Relaxed structures from a DFT study of these cases:
- a Si vacancy with added 2 H near the interface of HfO2/SiO2 on Si0.75Ge0.25(001) strained to Si
- a Si vacancy near the interface of HfO2/SiO2 on Si0.75Ge0.25(001) strained to Si

They can include metastable forms and reference structures, such as a clean host or a free molecule. Learned potentials proposed many of the starting structures, and made any amorphous part.

A periodic cell (Ge22H6Hf33O130Si99, charge -1, net moment 1 μB), relaxed in r2SCAN:
290
Lattice="10.8885 0 0 0 10.8885 0 1.0626 -0.3853 38.1647" pbc="T T T"
O 2.838 2.765 0.046
O 8.308 8.134 0.097
Si 4.043 3.863 0.217
Si 9.471 9.272 0.197
Si 1.593 1.75 0.325
Si 1.995 7.061 0.295
Si 4.065 9.388 0.274
Si 7.202 6.983 0.399
Si 7.5 1.804 0.484
Si 9.141 3.572 0.479
Ge 2.825 0.057 1.536
Si 0.239 8.141 1.493
Si 8.509 0.052 1.629
Si 5.672 2.776 1.595
Si 3.067 5.506 1.632
Ge 5.585 8.184 1.625
Ge 8.303 5.392 1.727
Ge 0.067 2.758 1.759
Si 4.294 1.38 2.93
Ge 1.558 4.212 2.996
Si 9.807 6.793 2.958
Si 1.515 9.523 2.965
Ge 7.017 9.616 2.967
Si 6.909 4.09 3.121
Si 4.333 6.805 3.103
Si 9.762 1.294 3.166
Ge 8.402 8.164 4.345
Si 5.612 0.049 4.368
Ge 2.934 2.737 4.354
Si 8.338 2.714 4.416
Si 0.202 5.511 4.43
Si 2.907 8.198 4.362
Si 0.253 -0.044 4.462
Si 5.648 5.468 4.504
Si 1.583 1.369 5.792
Si 6.976 1.371 5.755
Si 4.259 4.105 5.786
Si 9.727 4.099 5.764
Si 7.038 6.83 5.808
Si 1.566 6.854 5.758
Si 9.74 9.523 5.776
Si 4.279 9.553 5.752
Ge 8.36 0.007 7.146
Si 0.2 2.736 7.14
Si 5.651 8.197 7.139
Si 2.958 0.04 7.153
Ge 5.614 2.72 7.151
Ge 2.905 5.481 7.166
Si 8.41 5.48 7.157
Ge 11.068 8.152 7.177
Si 9.742 1.385 8.532
Si 1.533 4.092 8.538
Ge 7.01 4.138 8.531
Si 4.327 6.828 8.535
Si 6.995 9.53 8.547
Si 4.279 1.359 8.573
Si 9.719 6.802 8.604
Ge 1.566 9.573 8.553
Si 5.707 0.044 9.919
Si 11.04 0.017 9.932
Si 2.966 2.812 9.888
Si 5.605 5.447 9.935
Si 11.096 5.442 9.948
Si 8.346 8.191 9.946
Ge 8.325 2.686 9.953
Ge 2.967 8.172 9.959
Si 1.586 1.405 11.145
Si 4.448 3.965 11.331
Si 9.699 4.099 11.277
Si 1.577 6.787 11.336
Si 6.972 6.814 11.279
Si 4.393 9.564 11.276
Si 6.83 1.488 11.386
Si 9.653 9.579 11.367
Ge 2.991 0.095 12.526
Ge 11.062 2.654 12.551
Si 3.064 5.435 12.613
Ge 8.367 5.5 12.688
Si 11.086 8.191 12.689
Si 8.226 0.079 12.754
Ge 5.676 8.175 12.751
H 6.261 3.335 13.52
H 5.362 1.893 13.669
Ge 1.612 4.066 13.856
Si 1.653 9.586 13.879
Si 9.739 1.314 14.052
Si 4.224 6.837 14.149
Si 9.76 6.847 14.105
Si 4.231 1.154 14.265
Si 7.133 4.234 14.301
Ge 7.021 9.55 14.334
Si 11 5.221 15.238
Si 0.522 0.167 15.291
Si 2.61 2.483 15.259
Si 8.813 2.998 15.375
Si 3.213 8.648 15.354
Si 5.864 5.824 15.487
Si 5.01 10.235 15.518
Si 8.257 7.886 15.629
O 1.478 1.411 15.775
O 9.967 4.075 15.881
O 7.002 6.899 15.97
H 0.885 5.856 16.331
O 3.035 3.316 16.596
O 8.253 2.204 16.704
O 11.18 10.221 16.703
O 2.409 8.542 16.828
O 5.116 5.442 16.896
H 5.256 10.581 16.95
O 8.917 8.117 17.135
Si 1.263 9.337 17.671
O 6.487 3.557 18.049
Si 2.595 3.389 18.14
Si 7.877 2.733 18.177
O 10.037 5.931 18.166
O 1.077 3.989 18.288
Si 5.322 4.658 18.276
Si 9.778 7.519 18.371
O 11.199 8.283 18.454
O 9.222 3.497 18.717
O 2.691 1.913 18.773
O 3.841 4.216 18.809
Si 10.506 4.517 18.82
O 1.995 10.259 18.797
O 7.457 1.518 19.142
O 5.957 5.57 19.463
Si 2.07 0.736 19.662
O 8.978 7.728 19.808
O 0.559 1.234 20.033
O 6.66 10.075 20.146
Si 7.527 0.55 20.414
O 10.725 4.781 20.398
O 9.117 0.242 20.618
O 2.915 0.545 21.03
Si 6.38 5.177 20.973
Si 10.392 1.016 21.207
O 7.821 4.524 21.268
Si 9.182 7.979 21.395
Hf 5.993 8.789 21.458
O 5.276 4.142 21.601
O 6.369 6.648 21.684
O 7.064 1.211 21.808
O 3.242 5.744 21.825
O 10.348 8.944 21.766
O 10.04 2.406 22.05
Hf 9.714 4.455 21.983
O 4.145 8.218 22.057
O 7.839 8.56 22.224
O 2.84 3.127 22.321
Si 3.878 4.349 22.347
O 9.315 6.573 22.259
O 1.543 7.687 22.31
O 11.052 0.27 22.492
Si 3.006 7.171 22.532
O 5.39 10.26 22.732
Hf 3.136 1.016 22.931
O 11.284 4.8 23.312
Hf 0.687 9.222 23.286
Hf 7.57 6.618 23.496
O 2.581 9.941 23.452
Hf 6.571 0.834 23.688
O 4.891 1.937 23.738
O 1.588 1.798 23.895
O 3.83 4.581 24.008
O 6.46 4.988 23.982
Hf 10.431 1.527 24.107
O 8.851 4.851 24.121
O 8.405 1.968 24.161
O 3.335 7.188 24.208
O 5.87 7.594 24.216
Hf 1.838 3.812 24.333
Hf 4.435 9.175 24.281
O 11.455 7.815 24.821
Hf 10.42 6.021 24.891
O 10.625 10.589 24.889
O 8.719 7.44 24.951
O 6.215 10.13 25.047
Hf 5.029 5.902 25.145
O 3.712 0.317 25.221
Hf 7.498 3.59 25.169
O 10.992 3.052 25.416
O 1.369 5.464 25.628
O 6.574 1.654 25.699
Hf 4.532 2.178 25.871
O 2.71 2.994 26.059
O 5.579 3.991 26.093
Hf 2.148 7.3 26.168
O 3.707 8.754 26.188
O 6.691 6.252 26.484
O 3.75 6.004 26.667
O 8.595 9.754 26.682
O 9.781 5.98 26.767
Hf 6.81 -0.26 26.911
Hf 8.288 7.569 26.942
Hf 10.514 10.404 26.944
O 1.448 0.757 27.004
O 1.272 9.103 27.026
O 7.989 3.74 27.063
Hf 3.014 10.456 27.061
O 9.917 1.435 27.192
Hf 0.931 2.696 27.314
O 4.686 0.874 27.509
O 6.482 8.801 27.71
Hf 6.502 4.896 28.05
O 1.939 6.889 28.229
O 9.963 7.929 28.178
O 7.259 1.117 28.346
O 10.383 3.896 28.355
Hf 8.87 2.478 28.534
O 2.231 3.775 28.474
O 4.895 3.655 28.616
Hf 3.371 5.454 28.652
O 8.014 6.154 28.706
Hf 9.947 5.836 28.907
O 5.216 6.372 29.004
O 2.763 9.705 29.025
O 10.611 10.317 29.028
Hf 0.824 8.494 29.134
Hf 5.59 1.863 29.359
O 0.915 1.849 29.498
Hf 5.753 8.312 29.542
O 7.291 3.451 29.557
O 5.404 10.471 29.816
O 3.718 1.49 30.044
O 11.062 6.916 30.266
O 9.271 1.864 30.427
Hf 2.347 2.951 30.354
O 2.895 5.093 30.535
O 7.372 8.186 30.515
Hf 10.891 0.472 30.739
Hf 3.6 10.347 30.676
O 9.528 4.651 30.882
O 4.391 8.453 31.039
O 0.904 9.342 31.041
O 5.838 2.489 31.388
Hf 7.918 3.226 31.55
O 1.936 0.837 31.749
O 1.04 3.667 31.802
Si 10.562 4.484 32.104
Si 7.699 8.383 32.085
O 3.487 3.358 32.222
O 7.059 4.913 32.214
O 9.16 7.819 32.346
Hf 11.153 7.849 32.299
O 9.868 0.076 32.426
O 2.38 7.192 32.409
O 7.452 9.93 32.456
Hf 2.499 5.163 32.616
Si 4.82 2.581 32.665
O 7.789 1.681 32.769
O 11.221 5.792 32.772
O 3.197 9.817 32.848
O 6.486 7.571 32.899
O 4.251 1.092 33.021
Si 8.394 0.225 33.072
Si 2.735 0.456 33.14
O 4.71 5.923 33.085
Hf 4.039 7.93 33.114
O 9.733 3.567 33.195
Si 6.36 5.918 33.235
O 5.431 3.301 33.992
O 11.179 8.71 34.079
O 1.909 0.762 34.453
O 2.429 5.173 34.572
O 7.171 5.819 34.644
O 8.244 0.043 34.691
Si 9.96 3.415 34.864
O 3.4 7.585 34.962
O 11.491 2.867 35.183
O 8.765 2.486 35.388
O 9.621 4.897 35.395
O 9.243 7.452 35.373
O 3.471 2.527 35.452
Si 5.099 2.781 35.525
Si 10.74 8.124 35.514
O 6.174 1.543 35.648
Si 1.94 1.947 35.576
Si 8.474 6.044 35.607
Si 2.423 6.424 35.598
Si 7.787 1.218 35.706
O 11.801 6.952 35.854
O 5.435 3.781 36.765
O 10.807 9.197 36.756
O 1.845 1.26 37.034
O 2.829 5.854 37.062
O 7.861 5.969 37.104
O 8.118 0.758 37.203
H 5.777 9.573 37.226
H 10.694 3.612 37.317
O 4.015 7.904 37.951

A periodic cell (Ge22H6Hf33O130Si99, charge -2), relaxed in r2SCAN:
290
Lattice="10.8885 0 0 0 10.8885 0 1.0626 -0.3853 38.1647" pbc="T T T"
O 2.837 2.77 0.033
O 8.309 8.135 0.086
Si 4.04 3.869 0.222
Si 9.47 9.275 0.202
Si 1.595 1.752 0.33
Si 1.995 7.066 0.302
Si 4.067 9.39 0.281
Si 7.203 6.987 0.405
Si 7.498 1.806 0.492
Si 9.139 3.573 0.485
Ge 2.829 0.061 1.541
Si 0.239 8.146 1.499
Si 8.507 0.053 1.636
Si 5.67 2.784 1.595
Si 3.063 5.51 1.64
Ge 5.587 8.186 1.632
Ge 8.305 5.396 1.731
Ge 0.07 2.761 1.763
Si 4.296 1.39 2.934
Ge 1.556 4.215 3.007
Si 9.808 6.797 2.965
Si 1.517 9.527 2.971
Ge 7.018 9.617 2.978
Si 6.909 4.093 3.124
Si 4.332 6.809 3.112
Si 9.765 1.297 3.172
Si 5.612 0.058 4.372
Ge 2.94 2.743 4.364
Si 8.337 2.717 4.42
Si 0.199 5.517 4.442
Si 2.908 8.206 4.373
Ge 8.403 8.163 4.356
Si 0.257 -0.039 4.471
Si 5.646 5.469 4.511
Si 1.59 1.374 5.8
Si 6.979 1.373 5.763
Si 4.259 4.113 5.802
Si 9.718 4.102 5.774
Si 7.034 6.829 5.819
Si 1.568 6.858 5.769
Si 9.745 9.523 5.783
Si 4.28 9.57 5.76
Si 0.212 2.749 7.138
Si 5.643 8.2 7.138
Ge 8.364 0.007 7.15
Si 2.965 0.057 7.175
Ge 5.617 2.721 7.161
Ge 2.905 5.492 7.185
Si 8.396 5.475 7.178
Ge 11.072 8.155 7.188
Si 9.772 1.379 8.519
Si 7.002 9.513 8.543
Si 4.278 1.39 8.604
Si 1.537 4.092 8.554
Ge 6.981 4.142 8.566
Si 4.331 6.842 8.551
Si 9.717 6.8 8.61
Ge 1.575 9.576 8.563
Si 5.681 -0.005 9.901
Si 11.06 0.022 9.944
Ge 8.382 2.699 9.918
Si 2.977 2.856 9.931
Si 5.555 5.444 9.971
Si 11.097 5.452 9.959
Ge 2.965 8.181 9.982
Si 8.348 8.178 9.959
Si 1.609 1.408 11.154
Si 7.061 1.271 11.303
Si 9.708 4.101 11.29
Si 6.953 6.807 11.279
Si 4.363 9.586 11.321
Si 4.404 4.018 11.429
Si 1.553 6.812 11.357
Si 9.693 9.546 11.371
H 6.16 2.189 12.028
Ge 3.043 0.191 12.597
Ge 11.086 2.666 12.555
Si 3.01 5.489 12.629
Ge 8.318 5.456 12.687
Si 11.091 8.191 12.714
Si 8.325 -0.023 12.815
Ge 5.678 8.182 12.758
H 6.138 3.114 13.755
Ge 1.638 4.046 13.892
Si 1.672 9.614 13.867
Si 9.776 1.325 14.063
Si 4.461 1.427 14.09
Si 9.737 6.817 14.086
Si 4.216 6.863 14.161
Si 7.078 4.162 14.285
Ge 6.994 9.546 14.37
Si 2.699 2.407 15.221
Si 10.992 5.205 15.227
Si 0.557 0.18 15.3
Si 3.257 8.722 15.34
Si 8.802 3.002 15.368
Si 4.974 10.424 15.417
Si 5.858 5.797 15.466
Si 8.243 7.86 15.615
O 1.507 1.415 15.803
O 9.953 4.074 15.897
O 7.009 6.852 15.966
H 0.85 5.874 16.321
O 3.088 3.27 16.576
O 8.25 2.194 16.7
O 11.186 10.229 16.713
O 2.456 8.593 16.828
O 5.116 5.421 16.888
H 5.269 10.704 16.861
O 8.918 8.087 17.126
Si 1.278 9.338 17.659
Si 2.613 3.36 18.098
O 6.495 3.548 18.079
Si 7.884 2.72 18.168
O 10.044 5.909 18.179
O 1.091 3.963 18.259
Si 5.316 4.642 18.263
Si 9.795 7.501 18.347
O 11.22 8.257 18.425
O 9.233 3.472 18.723
O 2.698 1.896 18.77
O 3.84 4.195 18.804
Si 10.525 4.486 18.794
O 1.974 10.239 18.832
O 7.473 1.502 19.139
O 5.94 5.565 19.46
Si 2.068 0.731 19.657
O 9.003 7.722 19.799
O 0.563 1.248 20.04
O 6.669 10.065 20.147
Si 7.535 0.542 20.409
O 10.749 4.74 20.383
O 9.122 0.23 20.635
O 2.912 0.548 21.034
Si 6.373 5.165 20.959
Si 10.398 1.012 21.207
O 7.821 4.526 21.269
Si 9.191 7.968 21.383
Hf 5.996 8.773 21.442
O 5.277 4.129 21.604
O 6.358 6.633 21.683
O 7.066 1.206 21.804
O 3.244 5.739 21.828
O 10.341 8.941 21.783
Hf 9.724 4.45 21.956
O 10.037 2.397 22.061
O 4.146 8.214 22.067
O 7.838 8.535 22.21
O 2.832 3.126 22.326
Si 3.878 4.342 22.345
O 9.327 6.562 22.253
O 1.543 7.681 22.314
O 11.066 0.269 22.493
Si 3.005 7.165 22.532
O 5.409 10.24 22.726
Hf 3.129 1.013 22.926
O 11.281 4.794 23.308
Hf 0.689 9.221 23.287
Hf 7.57 6.6 23.478
O 2.586 9.937 23.454
Hf 6.572 0.827 23.678
O 4.891 1.927 23.728
O 1.587 1.797 23.903
O 3.833 4.571 24.009
O 6.457 4.975 23.985
Hf 10.43 1.526 24.101
O 8.849 4.844 24.122
O 8.403 1.959 24.165
O 3.333 7.178 24.21
O 5.872 7.58 24.215
Hf 1.836 3.809 24.328
Hf 4.44 9.165 24.271
O 11.452 7.814 24.822
Hf 10.417 6.017 24.88
O 8.712 7.432 24.941
O 10.625 10.588 24.889
O 6.211 10.123 25.047
Hf 5.029 5.897 25.144
O 3.711 0.315 25.224
Hf 7.498 3.583 25.166
O 10.988 3.051 25.416
O 1.365 5.463 25.624
O 6.569 1.65 25.696
Hf 4.527 2.175 25.858
O 2.706 2.995 26.062
O 5.579 3.988 26.101
Hf 2.146 7.298 26.164
O 3.706 8.749 26.183
O 6.687 6.254 26.487
O 3.747 6 26.667
O 8.593 9.753 26.677
O 9.779 5.981 26.76
Hf 6.806 -0.258 26.905
Hf 8.287 7.567 26.931
Hf 10.513 10.401 26.94
O 1.447 0.755 27.007
O 1.272 9.102 27.024
O 7.988 3.738 27.062
Hf 3.017 10.454 27.054
O 9.916 1.432 27.193
Hf 0.931 2.695 27.308
O 4.686 0.881 27.509
O 6.482 8.803 27.711
Hf 6.5 4.896 28.047
O 1.936 6.887 28.227
O 9.964 7.931 28.171
O 7.258 1.117 28.344
O 10.381 3.897 28.352
Hf 8.868 2.478 28.53
O 2.227 3.777 28.475
O 4.889 3.668 28.63
Hf 3.372 5.454 28.651
O 8.015 6.153 28.703
Hf 9.947 5.838 28.898
O 5.214 6.378 29.004
O 2.762 9.703 29.024
O 10.609 10.317 29.028
Hf 0.824 8.494 29.131
Hf 5.586 1.865 29.352
O 0.914 1.85 29.501
Hf 5.752 8.315 29.539
O 7.289 3.451 29.555
O 5.402 10.475 29.817
O 3.715 1.492 30.043
O 11.057 6.919 30.263
O 9.27 1.865 30.424
Hf 2.346 2.955 30.352
O 2.889 5.098 30.536
O 7.37 8.189 30.515
Hf 10.889 0.473 30.737
Hf 3.597 10.349 30.675
O 9.527 4.65 30.881
O 4.391 8.457 31.039
O 0.904 9.343 31.04
O 5.836 2.492 31.386
Hf 7.916 3.228 31.547
O 1.935 0.837 31.749
O 1.039 3.667 31.803
Si 10.561 4.484 32.104
Si 7.698 8.385 32.085
O 3.487 3.361 32.221
O 7.058 4.916 32.212
O 9.159 7.821 32.343
Hf 11.152 7.852 32.3
O 9.866 0.078 32.426
O 2.378 7.194 32.408
O 7.452 9.932 32.457
Hf 2.497 5.165 32.617
Si 4.819 2.584 32.664
O 7.787 1.683 32.765
O 11.22 5.794 32.769
O 3.196 9.819 32.849
O 6.486 7.573 32.899
O 4.25 1.094 33.018
Si 8.393 0.228 33.073
Si 2.734 0.458 33.141
O 4.71 5.926 33.084
Hf 4.038 7.932 33.115
O 9.732 3.57 33.196
Si 6.36 5.919 33.236
O 5.43 3.303 33.991
O 11.175 8.714 34.077
O 1.907 0.765 34.452
O 2.43 5.179 34.571
O 7.172 5.821 34.643
O 8.242 0.049 34.691
Si 9.96 3.419 34.867
O 3.399 7.589 34.96
O 11.491 2.869 35.179
O 3.469 2.53 35.444
O 8.762 2.49 35.385
O 9.621 4.902 35.393
O 9.241 7.456 35.367
Si 5.097 2.786 35.528
Si 10.737 8.129 35.516
O 6.173 1.547 35.646
Si 1.939 1.948 35.579
Si 8.473 6.048 35.611
Si 2.422 6.428 35.602
Si 7.785 1.222 35.711
O 11.798 6.955 35.845
O 5.433 3.788 36.763
O 10.807 9.201 36.755
O 1.846 1.261 37.033
O 2.826 5.861 37.064
O 7.86 5.974 37.104
O 8.12 0.761 37.204
H 5.778 9.572 37.229
H 10.683 3.605 37.316
O 4.018 7.905 37.95

A periodic cell (Ge22H6Hf33O130Si99, charge +1, net moment 1 μB), relaxed in r2SCAN:
290
Lattice="10.8885 0 0 0 10.8885 0 1.0626 -0.3853 38.1647" pbc="T T T"
O 2.848 2.772 0.091
O 8.319 8.144 0.14
Si 4.053 3.871 0.196
Si 9.482 9.281 0.174
Si 1.596 1.758 0.307
Si 2.006 7.063 0.264
Si 4.08 9.399 0.253
Si 7.214 6.985 0.379
Si 7.509 1.812 0.455
Si 9.154 3.583 0.457
Ge 2.835 0.063 1.532
Si 0.255 8.149 1.48
Si 8.519 0.066 1.615
Si 5.687 2.787 1.589
Si 3.077 5.514 1.621
Ge 5.596 8.191 1.619
Ge 8.316 5.393 1.725
Ge 0.069 2.766 1.758
Si 4.305 1.387 2.91
Si 9.82 6.801 2.934
Ge 7.027 9.629 2.942
Ge 1.568 4.221 2.97
Si 1.523 9.528 2.951
Si 6.92 4.098 3.116
Si 4.34 6.812 3.088
Si 9.764 1.303 3.157
Ge 2.94 2.743 4.348
Ge 8.413 8.176 4.334
Si 5.619 0.053 4.364
Si 8.348 2.724 4.416
Si 0.21 5.515 4.422
Si 2.913 8.201 4.352
Si 0.257 -0.038 4.451
Si 5.657 5.482 4.498
Si 6.985 1.374 5.741
Si 1.574 6.858 5.745
Si 4.285 9.55 5.738
Si 1.582 1.373 5.777
Si 4.268 4.113 5.768
Si 9.743 4.106 5.754
Si 7.049 6.847 5.794
Si 9.75 9.528 5.765
Si 2.948 0.029 7.133
Ge 8.364 0.011 7.143
Si 0.209 2.74 7.144
Ge 5.62 2.725 7.141
Si 8.435 5.504 7.14
Si 5.661 8.206 7.145
Ge 2.913 5.481 7.163
Ge 11.076 8.156 7.175
Si 4.27 1.348 8.529
Si 9.744 1.384 8.527
Si 1.543 4.101 8.538
Ge 7.032 4.156 8.484
Si 4.328 6.83 8.528
Si 7.007 9.54 8.549
Si 9.731 6.813 8.605
Ge 1.568 9.573 8.551
Si 5.669 0.043 9.904
Si 11.039 0.02 9.943
Ge 8.341 2.732 9.941
Si 2.96 2.768 9.87
Si 5.659 5.463 9.92
Si 11.109 5.446 9.956
Ge 2.974 8.171 9.967
Si 8.352 8.2 9.953
Si 1.587 1.392 11.159
Si 4.491 3.929 11.249
Si 6.789 1.546 11.314
Si 9.711 4.115 11.29
Si 1.613 6.762 11.339
Si 6.993 6.824 11.294
Si 4.392 9.559 11.287
Si 9.632 9.606 11.371
Ge 2.991 0.088 12.558
Ge 11.065 2.653 12.571
Si 3.12 5.38 12.655
Ge 8.377 5.506 12.724
Si 11.091 8.189 12.701
Si 8.17 0.136 12.795
Ge 5.685 8.18 12.772
H 6.263 3.345 13.564
H 5.353 1.894 13.722
Ge 1.616 4.057 13.873
Si 1.649 9.578 13.893
Si 9.735 1.325 14.067
Si 9.774 6.857 14.127
Si 4.241 6.836 14.165
Si 4.224 1.14 14.304
Si 7.143 4.245 14.336
Ge 7.01 9.559 14.36
Si 0.51 0.15 15.317
Si 2.597 2.479 15.298
Si 11.021 5.235 15.268
Si 8.824 3.003 15.412
Si 3.197 8.635 15.38
Si 5.872 5.834 15.528
Si 4.999 10.22 15.557
Si 8.277 7.899 15.664
O 1.455 1.406 15.771
O 9.989 4.08 15.87
O 7.01 6.922 15.962
H 0.923 5.863 16.347
O 3.017 3.325 16.609
O 8.261 2.2 16.715
O 11.174 10.196 16.705
O 2.395 8.526 16.833
O 5.11 5.461 16.914
H 5.257 10.557 16.985
O 8.933 8.128 17.147
Si 1.26 9.33 17.703
O 6.487 3.567 18.001
O 10.037 5.929 18.145
Si 7.87 2.737 18.198
Si 2.587 3.393 18.17
O 1.071 3.999 18.289
Si 5.326 4.659 18.297
Si 9.777 7.511 18.403
O 11.202 8.272 18.469
O 9.221 3.504 18.703
O 2.684 1.907 18.764
O 3.843 4.217 18.812
Si 10.501 4.526 18.843
O 2.004 10.267 18.788
O 7.426 1.528 19.145
O 5.976 5.564 19.465
Si 2.072 0.738 19.682
O 8.965 7.719 19.812
O 0.559 1.229 20.029
O 6.652 10.075 20.138
Si 7.518 0.548 20.419
O 10.718 4.803 20.405
O 9.114 0.255 20.584
O 2.924 0.542 21.032
Si 6.389 5.182 20.988
Si 10.383 1.019 21.204
O 7.828 4.518 21.256
Si 9.18 7.986 21.406
Hf 5.99 8.801 21.475
O 5.279 4.148 21.596
O 6.382 6.659 21.68
O 10.361 8.946 21.733
O 7.069 1.208 21.812
O 3.244 5.744 21.818
O 10.037 2.414 22.035
Hf 9.71 4.458 22.007
O 4.142 8.217 22.035
O 7.845 8.578 22.229
O 2.849 3.124 22.315
Si 3.88 4.352 22.348
O 9.31 6.58 22.261
O 1.543 7.687 22.301
O 11.03 0.269 22.489
Si 3.006 7.173 22.524
O 5.376 10.274 22.735
Hf 3.146 1.018 22.946
O 11.288 4.806 23.309
Hf 0.686 9.221 23.277
O 2.575 9.942 23.446
Hf 7.571 6.635 23.508
Hf 6.572 0.839 23.699
O 4.897 1.949 23.743
O 1.585 1.8 23.886
O 3.83 4.586 24.005
O 6.463 4.999 23.976
Hf 10.429 1.526 24.109
O 8.854 4.856 24.113
O 8.405 1.976 24.156
O 3.337 7.194 24.2
O 5.868 7.608 24.206
Hf 1.839 3.814 24.332
Hf 4.428 9.182 24.286
O 11.457 7.816 24.813
Hf 10.424 6.024 24.894
O 10.626 10.591 24.886
O 8.726 7.448 24.954
O 6.212 10.135 25.048
Hf 5.028 5.909 25.139
O 3.708 0.324 25.21
Hf 7.496 3.596 25.167
O 10.993 3.058 25.411
O 1.372 5.466 25.628
O 6.577 1.659 25.703
Hf 4.535 2.188 25.875
O 2.709 2.997 26.055
O 5.579 3.999 26.085
Hf 2.147 7.305 26.163
O 3.706 8.759 26.186
O 6.693 6.256 26.476
O 3.751 6.011 26.663
O 8.594 9.758 26.68
O 9.782 5.98 26.768
Hf 6.809 -0.261 26.913
Hf 8.288 7.575 26.944
Hf 10.512 10.408 26.939
O 1.445 0.762 27.003
O 1.269 9.106 27.021
O 7.988 3.743 27.061
Hf 3.01 10.462 27.055
O 9.915 1.44 27.185
Hf 0.928 2.702 27.307
O 4.682 0.876 27.506
O 6.487 8.796 27.709
Hf 6.5 4.901 28.044
O 1.932 6.888 28.225
O 9.963 7.929 28.178
O 7.257 1.116 28.346
O 10.381 3.897 28.357
Hf 8.866 2.48 28.527
O 2.23 3.775 28.473
O 4.893 3.651 28.606
Hf 3.368 5.457 28.642
O 8.013 6.155 28.704
Hf 9.945 5.838 28.901
O 5.213 6.371 29.001
O 2.76 9.703 29.015
O 10.61 10.319 29.025
Hf 0.824 8.497 29.125
Hf 5.587 1.864 29.349
O 0.914 1.85 29.501
Hf 5.758 8.309 29.538
O 7.286 3.452 29.554
O 5.397 10.461 29.806
O 3.721 1.488 30.051
Hf 2.348 2.951 30.347
O 11.058 6.923 30.27
O 9.265 1.865 30.427
O 2.895 5.098 30.533
O 7.375 8.187 30.517
Hf 10.888 0.475 30.732
Hf 3.595 10.342 30.664
O 9.524 4.65 30.888
O 4.392 8.449 31.04
O 0.914 9.347 31.036
O 5.843 2.483 31.387
Hf 7.917 3.224 31.538
O 1.937 0.841 31.754
O 1.045 3.672 31.801
Si 10.566 4.488 32.101
Si 7.699 8.391 32.085
O 3.491 3.364 32.221
O 7.065 4.912 32.221
Hf 11.151 7.85 32.276
O 9.871 0.075 32.428
O 2.38 7.196 32.41
O 9.159 7.832 32.363
O 7.446 9.939 32.458
Hf 2.5 5.168 32.598
Si 4.822 2.584 32.656
O 7.797 1.694 32.79
O 11.22 5.796 32.774
O 6.487 7.576 32.902
O 3.207 9.822 32.852
O 4.252 1.106 33.049
Si 8.396 0.23 33.063
Si 2.741 0.459 33.137
O 4.712 5.926 33.088
Hf 4.045 7.935 33.097
O 9.747 3.568 33.204
Si 6.361 5.923 33.228
O 5.432 3.309 33.989
O 11.199 8.703 34.077
O 1.917 0.764 34.46
O 2.421 5.169 34.569
O 7.173 5.825 34.647
O 8.252 0.043 34.692
Si 9.967 3.419 34.856
O 3.407 7.59 34.967
O 11.494 2.872 35.208
O 8.781 2.491 35.416
O 9.628 4.896 35.411
O 9.253 7.455 35.395
O 3.478 2.533 35.486
Si 5.104 2.785 35.507
Si 10.755 8.12 35.499
Si 1.945 1.953 35.565
Si 8.481 6.045 35.59
Si 2.429 6.427 35.576
Si 7.793 1.223 35.688
O 6.181 1.554 35.661
O 11.815 6.962 35.89
O 5.44 3.784 36.764
O 10.807 9.204 36.75
O 1.848 1.269 37.039
O 2.846 5.851 37.052
O 7.87 5.973 37.102
O 8.111 0.755 37.2
H 5.795 9.59 37.215
H 10.738 3.655 37.322
O 4.031 7.911 37.961
